Relaxed structures: Ni3Fe on amorphous HfSiO4

The learned potential PET-MAD made the oxide and the electrode by melting and quenching. DFT then relaxed the atoms toward forces of 0.1 eV/Å.

A periodic stack of oxide and electrode (Fe27Hf19Ni82O76Si19), relaxed in r2SCAN:
223
Lattice="10.5 0 0 0 10.5 0 0 0 26.8124" pbc="T T T"
O 6.534 3.025 0.22
O 1.818 9.341 0.249
Si 9.918 2.151 0.262
O 5.51 9.39 0.424
Hf 10.129 8.659 0.651
Hf 5.549 1.381 0.91
O 3.191 7.025 0.939
Si 6.894 8.598 0.886
O 8.298 9.436 0.909
O 5.226 5.535 1.348
O 10.125 6.87 1.289
O 3.496 1.3 1.372
O 9.443 2.006 1.757
O 8.416 4.936 1.774
Hf 1.793 0.188 1.853
O 2.886 4.475 1.945
Si 3.73 5.867 1.912
Hf 6.556 4.308 2.005
O 6.849 0.708 2.112
O 10.447 9.933 2.177
O 6.666 7.891 2.32
O 5.269 2.757 2.442
Si 9.506 5.887 2.433
Hf 3.342 2.814 2.841
Hf 8.655 0.448 2.91
O 2.689 9.446 3.038
O 1.61 1.601 3.331
O 0.161 5.307 3.385
O 3.725 6.403 3.424
O 8.811 6.881 3.589
Si 7.506 7.908 3.722
O 6.354 4.859 3.888
O 8.119 9.335 3.964
O 8.826 1.348 4.627
O 0.871 8.321 4.604
Si 2.309 9.089 4.584
O 3.317 2.53 4.814
O 6.564 7.311 4.872
Si 2.027 1.562 4.985
Hf 0.229 6.51 4.988
Si 3.411 6.528 5.012
Si 6.134 5.771 5.199
O 3.395 8.131 5.296
O 2.29 0.011 5.372
O 2.007 5.871 5.442
O 4.617 5.788 5.765
O 0.874 2.107 5.936
O 9.137 3.803 6.325
Hf 9.464 1.908 6.368
O 6.979 5.24 6.434
O 9.421 6.35 6.523
Si 8.462 5.085 6.998
Ni 9.922 7.677 7.902
Fe 1.114 9.429 8.286
Ni 0.55 1.287 8.425
Ni 9.382 9.962 8.448
Ni 2.241 2.952 8.502
O 8.28 4.973 8.598
Ni 2.754 0.549 8.931
Ni 3.564 6.237 8.943
Ni 8.62 1.586 8.979
Ni 1.443 7.179 8.997
Ni 3.283 8.645 9.017
Ni 5.666 8.089 9.117
Ni 7.122 10.171 9.05
Ni 1.319 4.906 9.26
Ni 8.107 8.064 9.316
Ni 4.896 10.432 9.302
Ni 6.388 1.823 9.739
Ni 9.565 5.975 9.654
Ni 7.055 6.058 9.688
Ni 4.136 2.362 9.77
Ni 10.257 3.151 9.879
Ni 7.928 3.638 10.102
Ni 10.351 8.43 10.201
Ni 5.623 4.102 10.386
Fe 10.273 0.603 10.466
Fe 3.231 4.471 10.502
Fe 1.786 2.04 10.553
Fe 4.99 6.356 10.74
Fe 1.807 9.709 10.734
Ni 8.477 9.713 10.891
Ni 4.506 8.828 11.043
Ni 0.705 6.245 11.16
Fe 2.721 7.314 11.191
Fe 3.882 0.647 11.349
Ni 6.698 8.012 11.359
Ni 6.255 10.495 11.383
Ni 8.063 1.593 11.488
Ni 1.146 4.053 11.635
Ni 9.309 4.631 11.808
Fe 8.932 7.209 11.797
Ni 5.596 2.265 11.997
Ni 6.976 5.628 11.993
Ni 10.252 2.277 12.222
Ni 3.26 2.86 12.319
Ni 0.66 8.157 12.51
Ni 4.905 4.49 12.602
Ni 1.772 0.922 12.669
Ni 10.007 10.316 12.696
Ni 2.716 5.385 12.833
Ni 2.951 9.33 12.779
Ni 4.621 7.059 12.946
Ni 7.438 3.525 13.055
Ni 7.793 9.586 13.103
Fe 0.279 5.862 13.417
Fe 5.249 9.351 13.396
Ni 6.368 0.818 13.733
Ni 4.01 1.034 13.707
Fe 6.935 7.514 13.694
Ni 8.545 1.582 13.825
Ni 1.485 3.272 13.771
Fe 8.401 5.625 13.879
Fe 2.48 7.433 14.075
Ni 9.697 3.67 14.209
Fe 9.289 7.961 14.291
Ni 1.119 9.601 14.25
Fe 6.106 5.345 14.37
Ni 0.288 1.349 14.494
Ni 5.68 2.857 14.615
Ni 3.442 3.329 15.033
Ni 3.926 5.703 14.978
Ni 1.675 5.294 15.138
Ni 9.147 10.203 15.113
Ni 3.393 9.448 15.152
Ni 5.112 7.697 15.293
Ni 2.38 1.163 15.373
Ni 0.643 7.38 15.558
Fe 7.005 9.207 15.572
Fe 7.68 3.761 15.707
Ni 7.286 1.221 15.856
Fe 9.652 5.501 15.882
Fe 4.904 0.72 15.956
Ni 9.403 2.158 16.118
Ni 1.047 3.304 16.122
Fe 7.265 6.558 16.196
Fe 0.586 9.644 16.423
Fe 5.298 4.35 16.501
Ni 2.844 7.49 16.581
Ni 9.118 8.266 16.66
Ni 3.06 4.734 17.075
Ni 4.769 9.071 17.16
Ni 0.813 1.347 17.337
Fe 3.238 2.41 17.308
Fe 2.729 10.347 17.31
Ni 0.871 5.445 17.431
Ni 4.774 6.436 17.398
Ni 9.104 0.149 17.481
Fe 5.847 2.331 17.49
Ni 6.656 10.47 17.702
Ni 9.661 3.815 17.829
Fe 7.312 4.615 17.947
Ni 0.751 7.741 17.911
Ni 9.259 6.296 18.03
Ni 8.024 2.148 18.096
O 7.358 6.701 18.399
Ni 1.425 3.4 18.534
Ni 4.467 0.711 18.627
Ni 2.657 6.378 18.687
Ni 2.924 8.675 18.744
Ni 0.566 9.94 18.773
Ni 2.128 1.148 19.267
Ni 10.128 1.709 19.34
O 7.239 9.368 19.276
Si 7.146 7.786 19.594
Hf 6.873 0.712 20.196
O 5.801 7.479 20.409
Hf 4.524 6.027 20.53
O 4.951 1.276 20.592
O 5.643 4.413 20.566
O 2.402 5.951 20.61
O 8.418 7.428 20.6
O 0.177 9.065 20.556
O 7.445 2.481 21.154
O 2.445 0.629 21.283
Si 9.716 7.993 21.259
O 9.949 1.508 21.395
O 0.54 4.173 21.577
Si 1.254 5.609 21.633
Si 3.794 1.461 21.71
Si 6.546 3.755 21.715
Hf 0.66 0.019 21.864
O 0.159 6.827 21.935
O 7.237 10.06 21.855
O 3.168 2.911 22.124
Hf 9.245 3.237 22.127
O 7.845 4.664 22.176
O 4.427 6.183 22.515
O 9.403 8.819 22.674
O 4.428 0.716 23.032
O 5.756 3.269 23.039
Si 7.806 9.229 23.076
O 1.853 5.659 23.178
O 1.458 9.343 23.398
O 7.215 7.812 23.541
Hf 1.914 3.439 23.568
O 8.139 2.29 23.788
O 10.371 0.8 23.975
O 10.329 3.707 23.981
Hf 0.748 7.488 24.093
Hf 3.799 5.945 24.298
O 7.953 10.19 24.383
Si 3.974 0.951 24.541
Si 8.846 1.026 24.522
O 2.439 1.612 24.455
Hf 6.494 3.248 24.904
O 3.017 4.201 24.89
O 5.571 5.008 24.985
Hf 6.868 6.566 25.008
O 10.205 6.089 25.092
O 2.462 7.402 25.058
O 8.061 4.712 25.161
Hf 1.354 10.403 25.232
Si 9.697 4.569 25.254
O 4.991 7.384 25.28
O 3.473 10.102 25.3
O 5.131 1.644 25.441
O 10.443 8.825 25.456
O 8.815 1.437 26.081
O 10.149 3.69 26.545
Hf 3.76 8.385 26.489
O 7.33 7.417 26.655
O 0.765 1.212 26.808

A periodic stack of oxide and electrode (Fe27Hf19Ni82O76Si19), relaxed in r2SCAN:
223
Lattice="10.5 0 0 0 10.5 0 0 0 26.3072" pbc="T T T"
O 1.408 4.001 0.325
O 2.695 9.954 0.259
O 5.253 0.495 0.366
O 8.867 0.551 0.382
O 3.856 4.879 0.376
O 1.854 7.148 0.363
Hf 5.865 9.091 0.81
O 3.438 2.231 0.917
O 7.669 8.472 0.887
Si 2.838 3.797 0.988
Hf 1.318 8.96 1.179
O 9.886 2.722 1.435
Hf 8.693 6.939 1.513
Si 9.708 1.15 1.62
O 5.853 3.576 1.776
O 9.572 5.084 1.929
O 0.553 0.316 1.966
Hf 5.167 1.818 2.064
O 7.018 6.019 2.119
O 4.841 8.441 2.361
O 6.553 0.338 2.496
O 2.843 4.015 2.59
O 10.146 8.043 2.594
Si 6.454 4.69 2.827
O 2.544 9.592 3.039
O 8.96 1.175 3.095
Hf 9.575 3.682 3.407
O 7.624 3.822 3.521
Si 7.68 0.267 3.649
Si 3.872 8.739 3.559
O 8.139 9.223 3.812
O 1.13 2.494 3.924
Si 2.013 3.912 3.947
O 5.318 5.112 3.942
Hf 1.37 0.456 4.038
O 4.801 1.902 4.019
O 0.824 5 4.025
Si 9.603 8.56 4.068
O 3.244 7.426 4.284
O 4.631 9.614 4.697
O 0.058 9.698 4.678
O 7.337 0.956 5.049
O 9.377 7.295 5.049
O 3.102 4.076 5.126
Si 4.592 4.728 5.331
O 9.446 4.022 5.35
O 2.521 0.353 5.596
Hf 5.75 1.836 5.733
Hf 10.333 5.66 5.869
Si 3.089 7.191 5.886
Si 3.809 10.004 6.069
O 5.514 3.741 6.202
O 1.616 6.681 6.212
O 4.264 6.08 6.258
O 3.413 8.565 6.695
O 4.813 0.474 6.879
Ni 8.558 7.693 6.855
Ni 8.705 5.518 7.96
Ni 0.281 4.183 8.068
Ni 1.045 6.691 8.125
Ni 6.914 6.924 8.341
Ni 10.391 1.862 8.425
Fe 4.639 6.09 8.396
Ni 7.985 1.175 8.468
Ni 7.567 9.229 8.473
Ni 5.742 0.298 8.732
Ni 6.562 4.549 8.686
Ni 9.754 10.126 8.716
Ni 2.241 2.871 8.769
Ni 8.665 3.352 8.981
Fe 9.53 7.648 8.969
Ni 1.222 8.923 9.145
Ni 1.744 0.623 9.162
Ni 4.357 3.933 9.377
Fe 2.113 5.111 9.359
Ni 3.161 7.534 9.455
Ni 5.413 8.481 9.507
Ni 3.999 1.565 9.672
Fe 9.928 5.357 9.909
Ni 6.497 2.389 10.086
Ni 3.485 9.761 10.184
Fe 0.448 3.137 10.307
Ni 5.828 6.257 10.382
Ni 7.625 7.804 10.395
Ni 7.943 0.079 10.508
Ni 1.094 7.127 10.523
Ni 7.674 4.572 10.746
Fe 10.483 0.771 10.784
Ni 9.808 9.043 10.89
Ni 3.565 5.806 11.008
Ni 5.634 10.447 11.043
Fe 2.927 3.468 11.218
Ni 2.257 1.259 11.35
Ni 8.882 2.498 11.329
Ni 5.374 4.309 11.529
Ni 1.544 9.405 11.587
Ni 1.055 5.07 11.672
Ni 9.512 6.862 11.692
Ni 4.732 2.039 11.847
Ni 5.638 8.171 11.899
Ni 3.315 7.9 12.001
Ni 6.99 1.457 12.339
Ni 7.295 6.178 12.411
Fe 9.353 4.675 12.521
Ni 8.028 8.642 12.465
Ni 3.76 10.357 12.65
Fe 8.972 0.315 12.747
Fe 0.875 2.963 12.774
Ni 1.145 7.058 12.891
Fe 7.135 3.673 12.974
Ni 4.904 6.178 13.119
Ni 2.861 4.801 13.174
Fe 1.066 0.544 13.335
Fe 10.247 8.848 13.343
Ni 6.286 9.929 13.426
Ni 3.005 2.128 13.555
Ni 4.899 3.719 13.762
Fe 9.25 2.531 13.857
Fe 2.185 8.996 13.93
Ni 5.316 1.463 14.085
Ni 9.105 6.826 14.106
Ni 6.621 7.638 14.098
Ni 4.49 8.569 14.154
Fe 0.548 5.194 14.325
Ni 2.946 6.802 14.371
Ni 7.57 1.032 14.691
Ni 6.557 5.385 14.682
Ni 8.22 9.146 14.822
Ni 8.807 4.569 15.039
Fe 3.522 0.26 15.103
Fe 9.838 0.212 15.228
Fe 0.768 2.056 15.221
Fe 2.263 3.788 15.171
Ni 0.772 7.73 15.235
Fe 6.715 3.24 15.542
Ni 4.198 5.09 15.492
Fe 4.2 2.687 15.889
Fe 5.998 9.306 15.944
Ni 5.28 7.038 15.973
Fe 7.802 6.981 16.132
Ni 1.48 10.071 16.135
Ni 8.961 2.48 16.244
Ni 1.968 5.914 16.307
Ni 3.191 8.341 16.252
Fe 5.822 1.095 16.396
Ni 10.055 6.128 16.485
Ni 9.666 8.768 16.743
Ni 0.412 3.872 16.754
Ni 8.066 0.249 16.929
Fe 2.311 1.781 17.078
Ni 7.967 4.668 17.247
Ni 10.45 1.089 17.374
Ni 5.506 4.332 17.41
Ni 3.888 10.451 17.38
Ni 2.938 4.066 17.494
Ni 1.222 7.863 17.608
Ni 3.866 6.295 17.712
Ni 7.103 2.425 17.793
Ni 7.435 8.671 17.821
Ni 6.389 6.446 18.029
Fe 4.974 8.383 17.998
Ni 4.627 2.174 18.19
Ni 8.832 6.876 18.295
Ni 6.073 0.026 18.37
Ni 1.01 5.612 18.394
O 0.312 0.892 19.427
O 1.06 8.667 19.372
O 10.336 3.509 20.016
O 10.238 6.161 19.995
O 4.81 2.66 20.126
O 7.979 4.75 20.058
Si 0.445 9.941 20.146
Si 0.547 2.159 20.503
O 2.152 2.324 20.523
Hf 6.074 4.236 20.455
Si 9.481 4.797 20.546
O 9.532 9.259 20.677
Si 3.655 2.059 21.073
O 4.827 5.575 21.131
Hf 0.814 7.539 21.14
O 3.853 0.479 21.329
O 2.806 7.892 21.368
O 1.315 9.849 21.542
O 10.354 1.511 21.816
O 1.58 5.775 22.032
O 9.63 4.87 22.173
O 6.723 3.829 22.304
O 3.824 2.923 22.428
Hf 3.611 6.378 22.38
Hf 8.759 9.298 22.483
Hf 3.239 9.598 22.525
O 7.105 10.449 22.468
O 7.566 7.736 22.677
O 1.18 3.346 22.892
Si 0.576 4.802 22.92
O 4.832 8.058 22.925
O 10.351 7.91 22.961
Hf 0.787 1.53 23.59
Si 6.283 7.736 23.657
O 2.202 0.084 23.936
Si 6.4 0.085 23.9
O 4.785 0.255 23.931
O 9.54 0.035 23.984
Si 3.694 3.405 23.953
O 3.469 5.029 23.966
O 2.452 7.443 24.101
Hf 6.672 4.28 24.186
O 6.1 6.227 24.247
O 0.409 5.309 24.441
O 6.619 9.082 24.634
O 7.297 1.191 24.735
O 2.607 2.445 24.698
O 5.108 3.149 24.712
Hf 0.498 7.4 24.872
O 10.002 2.211 25.018
Si 8.873 1.009 25.132
O 8.187 4.06 25.354
Hf 3.571 0.827 25.562
Hf 3.475 6.526 25.686
O 4.801 7.843 26.036
O 0.107 8.972 25.987
O 9.547 6.447 26.1
Hf 9.964 4.343 26.292

A periodic stack of oxide and electrode (Fe27Hf19Ni82O76Si19), relaxed in r2SCAN:
223
Lattice="10.5 0 0 0 10.5 0 0 0 26.069" pbc="T T T"
Hf 0.7 2.456 0.233
O 2.654 5.718 0.377
O 9.264 2.274 0.457
Si 1.446 9.266 0.55
Hf 9.552 6.714 0.676
O 7.472 10.09 0.9
O 0.549 8.027 0.989
O 4.788 7.475 1.143
O 0.692 0.136 1.214
Si 4.517 9.071 1.182
O 2.929 9.341 1.224
O 8.049 7.467 1.539
O 1.669 2.897 1.888
O 7.09 3.318 1.934
Hf 3.713 6.078 1.913
O 10.137 5.334 1.977
O 4.242 3.913 2.053
O 5.343 9.615 2.46
Hf 7.535 9.029 2.64
Si 3.017 2.879 2.698
Si 5.771 3.868 2.726
Si 0.052 0.072 2.801
O 3.766 1.487 2.822
O 5.829 5.474 3.041
O 9.418 9.467 2.983
O 9.877 1.507 3.143
O 2.622 6.899 3.301
Hf 8.088 2.157 3.594
Si 9.913 5.467 3.558
O 7.108 0.47 3.743
O 1.297 10.253 3.78
O 8.328 5.363 3.876
Hf 5.031 0.555 4.002
O 5.821 2.896 4.005
O 2.758 3.61 4.121
O 0.074 6.845 4.116
O 6.926 7.672 4.104
Si 6.906 6.094 4.234
O 0.151 4.228 4.326
Si 1.623 6.995 4.583
O 3.74 9.749 4.664
Si 1.587 4.182 5.097
Si 2.192 9.867 5.077
O 8.044 2.765 5.407
O 1.973 5.705 5.51
O 1.767 8.318 5.527
O 6.387 5.329 5.574
O 4.913 1.406 5.896
Hf 6.074 3.31 6.227
O 2.023 0.461 6.252
O 1.512 3.227 6.383
O 4.204 3.763 6.75
Hf 3.161 2.031 7.045
Ni 8.922 3.229 7.063
Ni 5.719 0.241 7.277
Ni 6.975 5.817 7.404
Ni 2.055 7.721 7.765
Ni 8.063 9.406 7.771
Ni 7.756 1.359 7.991
Fe 0.583 3.982 7.958
Ni 3.984 9.347 7.962
Ni 0.91 0.549 8.266
Ni 4.715 4.441 8.544
Ni 0.165 6.324 8.488
Ni 6.106 8.212 8.476
Ni 7.073 3.612 8.618
Ni 8.391 7.216 8.701
Fe 8.847 4.947 8.79
Ni 5.364 1.928 8.88
Ni 10.404 8.699 9.196
Fe 9.53 2.447 9.327
Ni 2.342 5.024 9.277
Ni 3.974 7.317 9.297
Ni 3.203 0.985 9.353
Ni 6.657 10.317 9.358
Fe 6.137 6.106 9.531
Fe 2.204 9.289 9.459
Ni 9.033 0.038 9.562
Ni 1.534 2.687 9.605
Ni 1.665 7.115 10.043
Fe 4.682 9.549 10.176
Ni 7.245 1.871 10.274
Ni 3.725 3.198 10.266
Fe 0.141 4.811 10.414
Fe 0.68 0.59 10.524
Ni 7.725 8.417 10.527
Ni 6.049 3.922 10.754
Ni 4.117 5.545 10.882
Ni 7.881 5.688 10.939
Fe 9.821 7.084 10.916
Ni 4.932 1.345 11.202
Ni 8.491 3.55 11.262
Ni 5.652 7.706 11.303
Ni 2.859 10.36 11.455
Ni 9.018 1.181 11.602
Ni 0.208 2.792 11.594
Ni 6.974 10.464 11.71
Fe 2.172 4.232 11.803
Ni 3.292 7.878 11.787
Fe 1.032 8.817 11.77
Ni 9.266 9.242 12.129
Ni 2.486 2.003 12.168
Ni 1.448 6.371 12.195
Ni 5.863 5.733 12.543
Ni 6.78 2.273 12.628
Ni 4.621 3.582 12.562
Ni 4.85 9.744 12.582
Ni 9.825 4.981 12.755
Fe 8.145 6.957 12.778
Ni 0.507 0.686 12.857
Ni 3.438 5.672 13.241
Ni 6.846 8.75 13.227
Ni 4.283 1.354 13.535
Ni 9.085 2.641 13.502
Fe 10.419 7.288 13.505
Ni 2.605 9.528 13.538
Fe 7.496 4.424 13.595
Fe 8.603 0.318 13.776
Ni 0.85 3.017 13.826
Ni 4.755 7.665 13.776
Ni 6.386 0.463 14.17
Ni 3.117 3.445 14.352
Fe 0.384 9.489 14.395
Ni 1 5.279 14.495
Ni 2.274 7.375 14.452
Ni 2.162 1.115 14.614
Ni 8.734 8.547 14.632
Ni 5.663 2.834 14.749
Fe 5.094 5.103 14.761
Fe 6.824 6.8 14.83
Ni 9.088 6.074 15.041
Ni 4.357 9.958 15.041
Fe 10.35 1.278 15.221
Fe 7.771 2.234 15.601
Fe 9.633 3.89 15.571
Ni 6.472 8.984 15.614
Fe 2.898 5.351 15.811
Ni 0.284 7.559 15.926
Ni 2.208 9.278 15.946
Ni 7.096 4.721 16.028
Fe 3.824 1.805 16.134
Fe 4.429 7.745 16.09
Fe 1.459 3.149 16.19
Fe 8.285 10.418 16.327
Ni 5.865 0.805 16.412
Ni 10.481 9.82 16.781
Ni 8.573 8.15 16.883
Ni 1.754 0.914 17.012
Fe 0.615 5.406 16.984
Ni 2.412 7.23 17.136
Ni 5.774 3.118 17.202
Ni 4.816 5.504 17.157
Ni 9.874 1.787 17.306
Ni 6.577 7.071 17.31
Ni 3.971 10.009 17.337
Ni 8.723 5.825 17.407
Ni 3.377 3.642 17.456
Ni 8.33 3.513 17.643
Ni 7.512 1.376 17.93
Ni 6.346 9.476 17.852
Ni 4.585 7.75 18.416
Ni 6.711 4.985 18.554
O 1.555 6.238 18.571
O 0.094 8.383 19.493
Si 0.761 6.954 19.747
O 3.299 0.52 19.894
O 6.036 10.091 19.904
O 10.206 5.771 20.227
O 8.704 9.999 20.187
O 0.697 0.258 20.325
O 1.641 2.744 20.419
O 4.113 8.401 20.353
Si 4.443 9.988 20.445
O 6.588 4.662 20.542
Si 1.982 1.178 20.646
Hf 8.174 5.783 20.633
Si 7.326 9.321 20.619
Si 10.207 9.524 20.598
O 7.363 7.694 20.75
O 1.641 6.966 21.12
Hf 1.226 4.556 21.286
O 3.207 5.095 21.262
O 7.749 1.753 21.806
O 9.376 4.038 21.793
Hf 4.981 4.389 21.774
O 5.252 2.523 21.934
Hf 3.559 7.234 22.002
O 4.578 10.451 21.998
O 10.186 8.833 22.071
O 7.034 9.617 22.216
O 2.188 1.007 22.306
O 5.36 6.31 22.392
Si 8.873 2.629 22.465
O 2.384 8.917 22.507
O 10.176 1.707 22.687
Hf 6.168 1.015 22.771
O 8.036 6.205 22.763
O 0.551 5.688 22.944
O 1.632 3.452 23.013
Hf 6.663 7.774 23.063
Si 1.181 1.904 23.229
Hf 0.849 7.773 23.338
O 4.731 8.455 23.458
O 2.635 6.67 23.741
O 4.197 4.162 23.788
Hf 3.444 9.958 23.795
O 8.347 3.259 23.916
Hf 9.355 5.181 23.904
O 4.343 1.347 24.155
O 6.967 0.688 24.605
O 1.254 1.346 24.719
Hf 2.297 4.881 24.664
O 9.981 7.029 24.724
Si 4.339 2.852 24.814
O 7.175 8.512 24.801
O 1.74 9.196 24.983
O 0.436 4.195 25.259
O 2.957 3.114 25.623
O 5.732 3.07 25.595
Si 6.757 9.896 25.567
O 8.356 5.131 25.746
Hf 7.703 3.25 25.917
O 5.073 9.761 25.856

A periodic stack of oxide and electrode (Fe27Hf19Ni82O76Si19), relaxed in r2SCAN:
223
Lattice="10.5 0 0 0 10.5 0 0 0 25.9443" pbc="T T T"
O 3.818 3.852 0.042
O 1.931 5.719 0.233
Si 0.085 2.505 0.281
O 9.587 7.51 0.383
O 0.492 0.97 0.558
O 3.376 0.221 0.665
O 6.373 2.907 0.746
O 4.308 6.646 0.743
Hf 4.631 2.006 0.785
O 8.169 4.873 0.863
Hf 0.962 7.361 0.912
Si 7.9 3.299 0.961
O 6.877 7.951 1.042
O 0.485 3.364 1.639
O 9.222 9.905 1.586
Hf 2.518 4.184 1.714
Si 0.121 0.094 1.887
Hf 8.405 6.544 1.863
O 1.367 9.441 1.876
Si 2.993 9.908 2.034
O 6.093 0.523 2.095
O 3.292 2.474 2.137
O 4.149 8.777 2.06
O 8.233 2.469 2.418
Si 4.041 6.794 2.362
O 10.362 6.408 2.502
O 2.382 7.234 2.699
O 3.754 5.217 2.761
Hf 6.035 8.921 3.026
Si 7.043 1.472 3.056
O 0.159 0.99 3.206
O 5.337 7.111 3.286
O 7.745 5.345 3.383
O 3.019 0.129 3.473
O 7.943 7.995 3.459
Hf 0.01 2.936 3.685
O 1.364 4.507 3.846
O 7.835 0.357 3.99
O 6.114 2.36 3.993
Hf 1.145 6.572 4.112
O 5.055 9.527 4.665
O 10.289 7.884 4.809
O 9.288 3.913 4.88
Si 7.99 4.911 4.891
Si 8.693 7.802 4.897
Si 3.7 10.383 4.952
O 1.234 2.399 5.256
Si 8.139 0.154 5.584
O 4.047 1.268 5.677
O 8.322 6.389 5.666
O 6.866 4.217 5.817
O 2.133 6.137 5.784
O 7.984 9.011 5.777
Hf 5.612 2.523 5.901
O 2.437 9.81 5.893
O 9.652 0.509 6.034
O 4.091 3.905 5.988
Hf 2.172 4.115 6.008
O 7.009 0.959 6.404
Hf 1.093 0.793 6.47
Ni 6.759 8.496 7.293
Ni 3.158 6.613 7.384
Ni 6.978 4.433 7.81
Ni 8.046 6.555 7.796
Fe 4.468 4.478 7.859
Ni 2.267 9.233 7.901
Ni 9.947 4.825 8.111
Ni 0.567 2.736 8.209
Ni 9.539 0.609 8.271
Ni 8.572 2.757 8.296
Ni 3.003 2.261 8.406
Ni 5.635 6.701 8.394
Fe 6.977 0.544 8.499
Ni 2.019 4.6 8.639
Ni 5.622 2.543 8.793
Ni 8.334 9.001 8.933
Ni 4.08 0.143 8.962
Fe 1.595 7.032 9.093
Ni 1.323 0.674 9.189
Ni 3.896 8.129 9.164
Ni 0.173 9.06 9.31
Ni 9.693 6.864 9.435
Ni 5.95 9.043 9.351
Fe 3.803 5.898 9.7
Ni 8.311 4.668 9.894
Fe 5.998 4.859 9.887
Ni 7.421 7.03 10.081
Fe 3.933 3.461 10.196
Ni 9.846 2.586 10.292
Fe 0.168 4.857 10.29
Ni 2.268 9.319 10.339
Fe 7.579 2.092 10.359
Ni 1.691 2.824 10.405
Ni 9.237 0.246 10.5
Ni 5.53 1.039 10.709
Fe 3.147 1.014 10.927
Fe 7.162 9.849 11.114
Ni 5.456 7.293 11.237
Ni 9.094 8.432 11.171
Ni 4.486 9.459 11.228
Ni 2.154 5.191 11.291
Fe 0.743 7.35 11.286
Ni 3.085 7.403 11.461
Fe 9.11 6.087 11.795
Ni 0.471 9.747 11.785
Fe 5.655 3.169 11.937
Ni 4.482 5.197 11.879
Ni 6.902 5.367 11.983
Fe 8.441 3.527 12.156
Ni 0.385 3.553 12.339
Ni 1.429 1.401 12.471
Ni 9.581 1.474 12.508
Fe 2.952 3.257 12.492
Ni 7.361 7.739 12.729
Ni 7.016 1.381 12.784
Ni 2.851 9.988 12.899
Ni 4.543 1.314 13.002
Ni 5.957 9.689 13.091
Ni 8.57 9.938 13.197
Ni 0.511 5.788 13.272
Ni 1.79 7.873 13.444
Ni 4.268 8.025 13.376
Fe 9.926 7.96 13.42
Ni 3.035 5.72 13.582
Ni 5.522 5.929 13.864
Ni 6.912 3.806 13.971
Ni 0.661 10.151 14.026
Fe 7.902 5.941 14.179
Ni 4.362 3.579 14.324
Ni 9.532 4.076 14.317
Ni 1.661 3.898 14.42
Fe 2.707 1.377 14.635
Fe 8.435 1.871 14.607
Ni 0.331 1.956 14.564
Ni 4.562 10.29 14.904
Ni 6.018 8.059 14.95
Ni 8.341 8.313 15.06
Ni 7.02 10.382 15.089
Ni 6.116 2.092 15.33
Ni 1.629 6.375 15.337
Fe 2.607 9.108 15.274
Ni 9.742 6.303 15.511
Fe 4.012 6.857 15.505
Ni 0.334 8.444 15.686
Ni 9.316 10.396 15.666
Fe 5.628 4.773 16.036
Ni 0.983 0.281 16.316
Fe 8.104 3.942 16.321
Fe 2.979 4.654 16.264
Ni 0.375 4.451 16.439
Ni 7.491 6.547 16.449
Ni 9.797 2.238 16.616
Ni 1.774 2.536 16.567
Fe 4.186 2.503 16.627
Ni 3.184 0.404 16.897
Ni 5.531 0.425 16.978
Ni 4.346 8.787 16.967
Ni 6.837 8.899 16.98
Fe 7.825 0.999 17.142
Fe 9.146 8.136 17.297
Ni 5.433 6.766 17.448
Ni 0.74 6.704 17.497
Ni 1.993 8.792 17.491
Ni 6.274 2.75 17.706
Ni 3.071 6.64 17.677
Ni 9.196 5.568 17.783
Ni 6.91 5.021 18.126
Ni 4.411 4.575 18.158
Ni 1.729 4.576 18.401
O 9.689 8.887 19.044
Si 0.535 7.851 19.4
O 8.067 0.353 19.47
O 6.324 2.268 19.748
O 0.135 0.792 19.95
O 4.326 3.977 20.025
Si 9.467 10.2 20.024
O 1.555 8.869 20.177
O 1.527 4.106 20.32
Si 6.825 0.846 20.416
O 10.35 6.737 20.401
O 5.683 10.194 20.428
O 2.912 1.178 20.534
Si 5.672 3.426 20.759
Hf 1.491 0.108 21.241
O 6.735 4.537 21.17
Hf 2.946 2.995 21.271
O 2.626 6.317 21.268
O 9.653 9.584 21.507
Hf 0.812 5.53 21.631
O 4.587 8.021 21.607
Si 5.654 9.236 21.76
O 7.327 1.157 21.902
O 4.958 2.655 22.025
O 7.112 8.633 21.97
Si 3.811 6.753 22.207
O 1.418 1.879 22.545
O 10.388 4.131 22.78
O 4.755 5.611 22.863
O 8.444 6.239 22.868
Hf 8.862 8.184 22.85
O 0.516 7.325 23.028
O 5.104 10.208 22.974
O 2.402 4.147 23.053
Hf 6.844 5.179 23.087
O 2.23 9.584 23.108
Si 1.064 3.234 23.399
Hf 6.363 1.575 23.606
O 3.046 7.167 23.669
Si 1.668 8.167 23.754
O 6.959 3.432 23.903
O 9.742 9.415 24.214
O 7.473 8.181 24.571
Hf 3.79 10.048 24.569
O 4.574 1.399 24.762
O 7.347 0.508 24.943
O 5.954 6.145 24.926
O 0.986 2.989 24.996
Hf 3.848 5.609 25.074
O 4.982 8.686 25.204
O 1.777 8.488 25.339
Si 6.209 7.663 25.481
Hf 8.509 9.571 25.645
O 9.016 2.624 25.926
